Relaxed structures from a DFT study of atomic H adsorbed on Rh(111) precovered with 1.9 (EtCp) per nm²

They can include metastable forms and reference structures, such as a clean host or a free molecule. Learned potentials proposed many of the starting structures, and made any amorphous part.

A slab (C21H28Rh100), relaxed in rev-vdW-DF2 with the first 50 atoms held:
149
Lattice="13.4753 0 0 -6.7377 11.67 0 0 0 25" pbc="T T F"
Rh 0 1.556 6
Rh 2.695 1.556 6
Rh 5.39 1.556 6
Rh 8.085 1.556 6
Rh 10.78 1.556 6
Rh -1.347 3.89 6
Rh 1.348 3.89 6
Rh 4.043 3.89 6
Rh 6.738 3.89 6
Rh 9.433 3.89 6
Rh -2.695 6.224 6
Rh 0 6.224 6
Rh 2.695 6.224 6
Rh 5.39 6.224 6
Rh 8.085 6.224 6
Rh -4.043 8.558 6
Rh -1.347 8.558 6
Rh 1.348 8.558 6
Rh 4.043 8.558 6
Rh 6.738 8.558 6
Rh -5.39 10.892 6
Rh -2.695 10.892 6
Rh 0 10.892 6
Rh 2.695 10.892 6
Rh 5.39 10.892 6
Rh 1.348 0.778 8.2
Rh 4.043 0.778 8.2
Rh 6.738 0.778 8.2
Rh 9.433 0.778 8.2
Rh 12.128 0.778 8.2
Rh 0 3.112 8.2
Rh 2.695 3.112 8.2
Rh 5.39 3.112 8.2
Rh 8.085 3.112 8.2
Rh 10.78 3.112 8.2
Rh -1.347 5.446 8.2
Rh 1.348 5.446 8.2
Rh 4.043 5.446 8.2
Rh 6.738 5.446 8.2
Rh 9.433 5.446 8.2
Rh -2.695 7.78 8.2
Rh 0 7.78 8.2
Rh 2.695 7.78 8.2
Rh 5.39 7.78 8.2
Rh 8.085 7.78 8.2
Rh -4.043 10.114 8.2
Rh -1.347 10.114 8.2
Rh 1.348 10.114 8.2
Rh 4.043 10.114 8.2
Rh 6.738 10.114 8.2
Rh 5.394 -0.001 10.358
Rh 8.088 0.004 10.352
Rh -1.339 2.333 10.364
Rh 1.338 2.336 10.364
Rh 4.034 2.333 10.351
Rh 9.438 2.342 10.367
Rh 6.739 2.356 10.376
Rh -0.002 4.688 10.385
Rh 2.695 4.677 10.367
Rh 5.403 4.665 10.366
Rh 8.083 4.671 10.375
Rh 10.774 4.665 10.364
Rh -1.338 6.992 10.379
Rh 1.346 7 10.375
Rh 4.044 6.998 10.371
Rh 6.748 7.004 10.376
Rh 9.424 6.999 10.375
Rh -5.394 9.347 10.364
Rh -2.69 9.327 10.36
Rh 0.015 9.323 10.375
Rh 2.689 9.33 10.363
Rh 5.383 9.343 10.379
Rh -4.054 11.661 10.369
Rh 4.06 11.659 10.379
Rh 6.735 11.667 10.376
Rh 8.075 1.534 12.505
Rh 2.718 1.569 12.507
Rh 5.374 1.561 12.522
Rh 10.763 1.57 12.508
Rh -1.362 3.884 12.521
Rh 1.345 3.865 12.511
Rh 4.037 3.876 12.512
Rh -2.685 6.231 12.507
Rh 5.368 6.227 12.505
Rh -1.377 8.547 12.531
Rh 6.733 8.549 12.502
Rh -4.043 8.561 12.511
Rh 4.053 8.57 12.509
Rh -2.709 10.902 12.541
Rh 0.021 10.921 12.539
Rh 2.683 10.896 12.514
Rh -0.006 1.567 12.612
Rh 9.43 3.877 12.611
Rh 2.698 6.194 12.598
Rh 6.725 3.873 12.745
Rh 8.088 6.24 12.69
Rh 1.365 8.566 12.674
Rh -5.377 10.89 12.67
Rh -0.007 6.21 12.765
Rh 5.367 10.9 12.759
H -1.357 10.157 13.515
C 0.042 0.96 14.636
C 8.921 4.189 14.64
C 2.219 6.45 14.634
C 1.234 0.086 14.669
C 8.777 5.661 14.679
C 7.378 5.993 14.721
C 2.162 7.922 14.662
C 0.79 8.342 14.727
C -5.931 10.385 14.711
C 12.333 0.066 14.781
C 7.546 3.629 14.772
C 6.615 4.729 14.757
C 0.815 5.971 14.785
C -0.046 7.127 14.767
C 6.068 10.374 14.76
H 7.849 1.504 14.91
H 5.317 1.826 14.87
H -1.428 4.146 14.874
H 2.836 10.861 14.898
H 2.207 0.437 15.023
H 10.694 1.442 14.981
H 9.574 6.315 15.04
H 3.006 8.531 14.988
H 1.072 3.861 15.071
H 6.971 6.926 15.115
H 0.449 9.298 15.127
H -5.326 9.561 15.093
H 0.056 1.893 15.209
H 9.727 3.72 15.219
H 5.602 4.678 15.159
H 3.014 5.932 15.187
H -1.057 7.145 15.178
H 5.517 9.527 15.174
C 11.126 0.578 15.533
C 7.353 2.315 15.49
C 0.558 4.708 15.572
C 5.918 1.914 15.799
C -0.902 4.365 15.828
C 3.296 11.235 15.837
H 5.886 0.936 16.302
H -1.436 5.194 16.318
H 9.233 0.022 16.436
H 7.927 2.384 16.437
H 5.418 2.652 16.445
H 3.686 10.371 16.396
H 11.506 1 16.486
H -0.994 3.48 16.475
H 1.078 4.834 16.544

A slab (C21H28Rh100), relaxed in rev-vdW-DF2 with the first 50 atoms held:
149
Lattice="13.4753 0 0 -6.7377 11.67 0 0 0 25" pbc="T T F"
Rh 0 1.556 6
Rh 2.695 1.556 6
Rh 5.39 1.556 6
Rh 8.085 1.556 6
Rh 10.78 1.556 6
Rh -1.347 3.89 6
Rh 1.348 3.89 6
Rh 4.043 3.89 6
Rh 6.738 3.89 6
Rh 9.433 3.89 6
Rh -2.695 6.224 6
Rh 0 6.224 6
Rh 2.695 6.224 6
Rh 5.39 6.224 6
Rh 8.085 6.224 6
Rh -4.043 8.558 6
Rh -1.347 8.558 6
Rh 1.348 8.558 6
Rh 4.043 8.558 6
Rh 6.738 8.558 6
Rh -5.39 10.892 6
Rh -2.695 10.892 6
Rh 0 10.892 6
Rh 2.695 10.892 6
Rh 5.39 10.892 6
Rh 1.348 0.778 8.2
Rh 4.043 0.778 8.2
Rh 6.738 0.778 8.2
Rh 9.433 0.778 8.2
Rh 12.128 0.778 8.2
Rh 0 3.112 8.2
Rh 2.695 3.112 8.2
Rh 5.39 3.112 8.2
Rh 8.085 3.112 8.2
Rh 10.78 3.112 8.2
Rh -1.347 5.446 8.2
Rh 1.348 5.446 8.2
Rh 4.043 5.446 8.2
Rh 6.738 5.446 8.2
Rh 9.433 5.446 8.2
Rh -2.695 7.78 8.2
Rh 0 7.78 8.2
Rh 2.695 7.78 8.2
Rh 5.39 7.78 8.2
Rh 8.085 7.78 8.2
Rh -4.043 10.114 8.2
Rh -1.347 10.114 8.2
Rh 1.348 10.114 8.2
Rh 4.043 10.114 8.2
Rh 6.738 10.114 8.2
Rh 2.694 0.018 10.383
Rh 5.391 0.008 10.368
Rh 10.777 0.003 10.376
Rh 1.357 2.321 10.374
Rh 4.042 2.332 10.375
Rh 6.739 2.33 10.372
Rh 9.442 2.337 10.376
Rh 12.119 2.331 10.374
Rh -2.7 4.678 10.363
Rh 0.006 4.66 10.354
Rh 2.709 4.657 10.367
Rh 5.383 4.662 10.363
Rh 8.079 4.676 10.378
Rh -1.359 6.994 10.371
Rh 1.351 7.002 10.36
Rh 4.047 7.01 10.351
Rh 6.756 6.992 10.379
Rh 9.431 7 10.377
Rh -5.382 9.335 10.364
Rh -2.703 9.337 10.364
Rh -0.008 9.335 10.352
Rh 5.393 9.344 10.368
Rh 2.694 9.359 10.38
Rh 1.359 11.667 10.367
Rh 6.731 11.666 10.364
Rh 0.012 1.562 12.506
Rh 8.062 1.562 12.507
Rh -1.333 3.901 12.509
Rh 1.324 3.891 12.501
Rh 6.747 3.902 12.508
Rh 9.428 3.883 12.502
Rh 2.716 6.228 12.543
Rh 5.377 6.23 12.514
Rh 4.043 8.541 12.504
Rh -1.334 8.576 12.504
Rh 6.721 8.572 12.508
Rh -5.403 10.888 12.52
Rh -2.697 10.871 12.512
Rh -0.004 10.879 12.515
Rh 5.392 1.532 12.606
Rh -0.011 6.201 12.551
Rh -4.047 8.569 12.613
Rh 1.328 8.575 12.552
Rh 5.389 10.883 12.612
Rh 10.786 1.578 12.683
Rh 4.049 3.903 12.669
Rh -2.68 6.222 12.674
Rh 2.687 10.88 12.749
Rh 2.685 1.543 12.762
Rh 8.062 6.233 12.76
H 1.347 6.968 13.515
C 4.89 1.829 14.636
C -3.995 7.961 14.636
C 4.888 11.21 14.641
C 11.484 1.012 14.673
C 10.085 1.347 14.716
C 4.801 3.301 14.661
C 3.418 3.692 14.713
C -3.243 5.712 14.714
C -2.807 7.08 14.672
C 9.321 0.085 14.759
C 3.495 1.321 14.784
C 2.609 2.458 14.757
C 8.755 5.709 14.762
C 8.292 7.074 14.781
C 3.512 10.653 14.78
H 5.522 6.223 14.896
H 3.715 8.51 14.894
H -5.455 11.131 14.881
H 12.282 1.668 15.03
H 5.628 3.926 14.998
H -1.833 7.425 15.026
H 6.662 8.462 14.975
H 1.201 9.041 15.043
H 9.679 2.282 15.107
H 3.051 4.643 15.104
H -2.643 4.884 15.096
H -2.951 10.885 15.071
H 8.308 0.037 15.162
H 5.691 1.332 15.2
H 1.597 2.456 15.166
H 8.199 4.865 15.175
H -3.975 8.894 15.209
H 5.695 10.743 15.22
C 7.087 7.596 15.529
C 3.309 9.346 15.508
C 3.261 0.055 15.572
C 5.986 6.593 15.834
C -4.931 11.36 15.833
C 1.877 9.033 15.919
H 1.262 0.511 16.324
H 6.368 5.726 16.394
H 5.188 7.057 16.432
H 1.812 8.034 16.377
H 3.953 9.379 16.41
H 3.782 0.19 16.542
H 7.468 8.017 16.482
H -5.006 10.474 16.481
H 1.497 9.769 16.645

A slab (C21H28Rh100), relaxed in rev-vdW-DF2 with the first 50 atoms held:
149
Lattice="13.4753 0 0 -6.7377 11.67 0 0 0 25" pbc="T T F"
Rh 0 1.556 6
Rh 2.695 1.556 6
Rh 5.39 1.556 6
Rh 8.085 1.556 6
Rh 10.78 1.556 6
Rh -1.347 3.89 6
Rh 1.348 3.89 6
Rh 4.043 3.89 6
Rh 6.738 3.89 6
Rh 9.433 3.89 6
Rh -2.695 6.224 6
Rh 0 6.224 6
Rh 2.695 6.224 6
Rh 5.39 6.224 6
Rh 8.085 6.224 6
Rh -4.043 8.558 6
Rh -1.347 8.558 6
Rh 1.348 8.558 6
Rh 4.043 8.558 6
Rh 6.738 8.558 6
Rh -5.39 10.892 6
Rh -2.695 10.892 6
Rh 0 10.892 6
Rh 2.695 10.892 6
Rh 5.39 10.892 6
Rh 1.348 0.778 8.2
Rh 4.043 0.778 8.2
Rh 6.738 0.778 8.2
Rh 9.433 0.778 8.2
Rh 12.128 0.778 8.2
Rh 0 3.112 8.2
Rh 2.695 3.112 8.2
Rh 5.39 3.112 8.2
Rh 8.085 3.112 8.2
Rh 10.78 3.112 8.2
Rh -1.347 5.446 8.2
Rh 1.348 5.446 8.2
Rh 4.043 5.446 8.2
Rh 6.738 5.446 8.2
Rh 9.433 5.446 8.2
Rh -2.695 7.78 8.2
Rh 0 7.78 8.2
Rh 2.695 7.78 8.2
Rh 5.39 7.78 8.2
Rh 8.085 7.78 8.2
Rh -4.043 10.114 8.2
Rh -1.347 10.114 8.2
Rh 1.348 10.114 8.2
Rh 4.043 10.114 8.2
Rh 6.738 10.114 8.2
Rh 5.395 -0.001 10.356
Rh 8.089 0.007 10.355
Rh -1.338 2.333 10.366
Rh 1.338 2.335 10.364
Rh 4.036 2.332 10.351
Rh 9.439 2.347 10.377
Rh 6.74 2.36 10.374
Rh -0.005 4.686 10.386
Rh 2.692 4.676 10.365
Rh 5.397 4.665 10.364
Rh 8.086 4.667 10.37
Rh 10.767 4.657 10.383
Rh -1.337 6.99 10.381
Rh 1.345 6.999 10.376
Rh 4.043 7 10.37
Rh 6.742 7.007 10.366
Rh 9.432 6.997 10.364
Rh -5.394 9.344 10.362
Rh -2.688 9.326 10.361
Rh 0.016 9.322 10.376
Rh 2.688 9.331 10.364
Rh 5.382 9.345 10.379
Rh -4.052 11.66 10.368
Rh 4.061 11.662 10.38
Rh 6.737 11.666 10.376
Rh 8.079 1.535 12.503
Rh 2.722 1.565 12.505
Rh 5.382 1.556 12.514
Rh 10.769 1.57 12.509
Rh -1.357 3.879 12.526
Rh 1.344 3.863 12.512
Rh 4.031 3.875 12.511
Rh -2.682 6.227 12.511
Rh 5.364 6.232 12.508
Rh -4.04 8.549 12.511
Rh -1.376 8.543 12.533
Rh 6.732 8.54 12.504
Rh 4.053 8.572 12.508
Rh -2.703 10.899 12.539
Rh 0.024 10.925 12.543
Rh 2.684 10.899 12.516
Rh 0.002 1.561 12.616
Rh 2.7 6.199 12.59
Rh 8.09 6.247 12.581
Rh 6.7 3.893 12.709
Rh 9.414 3.882 12.732
Rh 1.362 8.566 12.678
Rh -5.37 10.881 12.663
Rh 0.001 6.204 12.776
Rh 5.372 10.9 12.762
H -1.354 10.152 13.515
C 0.081 0.936 14.636
C 8.077 5.755 14.62
C 2.258 6.472 14.629
C 1.265 0.051 14.665
C 9.192 4.787 14.706
C 6.842 4.955 14.679
C 2.165 7.943 14.66
C 0.783 8.326 14.733
C -5.916 10.355 14.703
C 12.366 0.053 14.784
C 8.645 3.458 14.755
C 7.161 3.553 14.793
C 0.869 5.957 14.79
C -0.023 7.09 14.781
C 6.083 10.356 14.759
H -1.312 4.037 14.937
H 2.844 10.937 14.864
H 2.242 0.39 15.018
H 10.801 1.483 14.995
H 6.299 1.585 14.998
H 4.349 3.249 15.021
H 1.189 3.85 15.047
H 5.893 5.385 15.007
H 2.993 8.572 14.987
H 10.166 5.064 15.108
H 0.42 9.274 15.133
H -5.317 9.521 15.076
H 0.107 1.867 15.212
H 9.155 2.603 15.199
H 3.068 5.974 15.178
H 8.135 6.711 15.155
H -1.031 7.084 15.201
H 5.527 9.514 15.173
C 11.175 0.59 15.539
C 6.341 2.538 15.564
C 0.668 4.681 15.57
C 3.293 11.297 15.813
C 4.928 2.987 15.928
C -0.772 4.296 15.872
H 9.231 0.122 16.385
H 4.386 2.177 16.437
H -1.314 5.119 16.363
H 3.628 10.421 16.389
H 11.561 0.977 16.504
H 6.898 2.306 16.494
H -0.818 3.423 16.54
H 1.217 4.812 16.526
H 4.938 3.863 16.596

A slab (C21H28Rh100), relaxed in rev-vdW-DF2 with the first 50 atoms held:
149
Lattice="13.4753 0 0 -6.7377 11.67 0 0 0 25" pbc="T T F"
Rh 0 1.556 6
Rh 2.695 1.556 6
Rh 5.39 1.556 6
Rh 8.085 1.556 6
Rh 10.78 1.556 6
Rh -1.347 3.89 6
Rh 1.348 3.89 6
Rh 4.043 3.89 6
Rh 6.738 3.89 6
Rh 9.433 3.89 6
Rh -2.695 6.224 6
Rh 0 6.224 6
Rh 2.695 6.224 6
Rh 5.39 6.224 6
Rh 8.085 6.224 6
Rh -4.043 8.558 6
Rh -1.347 8.558 6
Rh 1.348 8.558 6
Rh 4.043 8.558 6
Rh 6.738 8.558 6
Rh -5.39 10.892 6
Rh -2.695 10.892 6
Rh 0 10.892 6
Rh 2.695 10.892 6
Rh 5.39 10.892 6
Rh 1.348 0.778 8.2
Rh 4.043 0.778 8.2
Rh 6.738 0.778 8.2
Rh 9.433 0.778 8.2
Rh 12.128 0.778 8.2
Rh 0 3.112 8.2
Rh 2.695 3.112 8.2
Rh 5.39 3.112 8.2
Rh 8.085 3.112 8.2
Rh 10.78 3.112 8.2
Rh -1.347 5.446 8.2
Rh 1.348 5.446 8.2
Rh 4.043 5.446 8.2
Rh 6.738 5.446 8.2
Rh 9.433 5.446 8.2
Rh -2.695 7.78 8.2
Rh 0 7.78 8.2
Rh 2.695 7.78 8.2
Rh 5.39 7.78 8.2
Rh 8.085 7.78 8.2
Rh -4.043 10.114 8.2
Rh -1.347 10.114 8.2
Rh 1.348 10.114 8.2
Rh 4.043 10.114 8.2
Rh 6.738 10.114 8.2
Rh 2.692 0.017 10.383
Rh 5.389 0.008 10.367
Rh 1.357 2.319 10.377
Rh 4.041 2.33 10.376
Rh 6.737 2.331 10.37
Rh 9.435 2.339 10.366
Rh 12.127 2.329 10.363
Rh -2.699 4.676 10.362
Rh 0.007 4.659 10.355
Rh 2.71 4.656 10.369
Rh 5.383 4.663 10.364
Rh 8.077 4.677 10.377
Rh -1.357 6.993 10.37
Rh 1.353 7.002 10.359
Rh 4.048 7.012 10.355
Rh 6.757 6.994 10.381
Rh 9.432 6.999 10.377
Rh -5.381 9.333 10.365
Rh -2.703 9.336 10.364
Rh -0.006 9.334 10.351
Rh 2.696 9.361 10.379
Rh 5.395 9.352 10.38
Rh 1.357 11.666 10.367
Rh 4.042 11.669 10.372
Rh 6.727 11.66 10.378
Rh 0.015 1.559 12.509
Rh 8.058 1.564 12.51
Rh -1.331 3.89 12.508
Rh 1.324 3.888 12.503
Rh 6.746 3.903 12.507
Rh 9.425 3.873 12.504
Rh -0.005 6.199 12.55
Rh 2.718 6.23 12.546
Rh 5.377 6.232 12.516
Rh 4.046 8.542 12.502
Rh -1.332 8.572 12.501
Rh 1.335 8.57 12.544
Rh 6.727 8.57 12.51
Rh -5.397 10.882 12.523
Rh -2.697 10.867 12.513
Rh -0.008 10.878 12.514
Rh 5.393 1.535 12.599
Rh 10.775 1.583 12.571
Rh -4.041 8.563 12.618
Rh 4.046 3.902 12.672
Rh -2.674 6.214 12.665
Rh 2.666 10.89 12.74
Rh 5.377 10.893 12.723
Rh 2.691 1.537 12.771
Rh 8.068 6.23 12.762
H 1.338 6.978 13.523
C 10.746 1.123 14.613
C 4.921 1.837 14.632
C -3.961 7.934 14.637
C 11.912 0.221 14.686
C 9.555 0.256 14.702
C 4.808 3.308 14.659
C 3.419 3.674 14.72
C -3.218 5.683 14.705
C -2.776 7.05 14.667
C 3.538 1.305 14.788
C 2.631 2.426 14.771
C 8.781 5.683 14.759
C 8.325 7.049 14.784
C 3.219 10.547 14.822
C 4.706 10.534 14.76
H 5.541 6.259 14.866
H -5.371 11.046 14.936
H 5.625 3.946 14.996
H -1.799 7.389 15.019
H 6.757 8.473 14.982
H 0.456 9.867 14.99
H -2.866 10.87 15.044
H 8.592 0.636 15.051
H 12.88 0.557 15.055
H 10.761 2.086 15.138
H 3.038 4.619 15.112
H -2.619 4.85 15.078
H 5.733 1.352 15.19
H 1.621 2.409 15.186
H 8.224 4.84 15.173
H 2.624 8.51 15.167
H -3.935 8.865 15.213
H 5.268 9.722 15.222
C 7.132 7.586 15.535
C 3.346 0.027 15.568
C 2.505 9.498 15.647
C 5.989 6.625 15.813
C 1.03 9.768 15.931
C -4.829 11.302 15.87
H 1.363 0.447 16.37
H 6.323 5.752 16.396
H 5.187 7.123 16.38
H 3.894 0.161 16.523
H 7.516 7.983 16.497
H 0.59 8.938 16.503
H -4.868 10.423 16.531
H 0.892 10.693 16.514
H 3.05 9.433 16.611
